Relaxed surfaces of SiMn3Co4 (R-3m)

Miller indices refer to the conventional cell with roughly a = 4.0 Å, c = 19.5 Å. A slab's termination, or an adsorbate's site, needn't be the most stable one. Unless it was free, the lattice is the bulk crystal's, which may come from another functional.

A (0001) slab (8 Co, 6 Mn and 2 Si atoms, net moment 30.4 μB), relaxed in r2SCAN with the first 6 atoms held:
16
Lattice="3.981 0 0 -1.9905 3.4477 0 0 0 26.482" pbc="T T F"
Mn 0 2.298 11.191
Co 0 0 12.035
Mn 1.991 1.149 12.83
Co 0 2.298 13.652
Si 0 0 14.447
Co 1.991 1.149 15.242
Co 0 0 7.213
Si 1.991 1.149 8.003
Co 0 2.298 8.553
Mn 0 0 9.57
Co 1.991 1.149 10.349
Mn 0 2.298 16.068
Co 0 0 16.885
Mn 1.991 1.149 17.682
Co 0 2.298 18.544
Mn 0 0 19.427
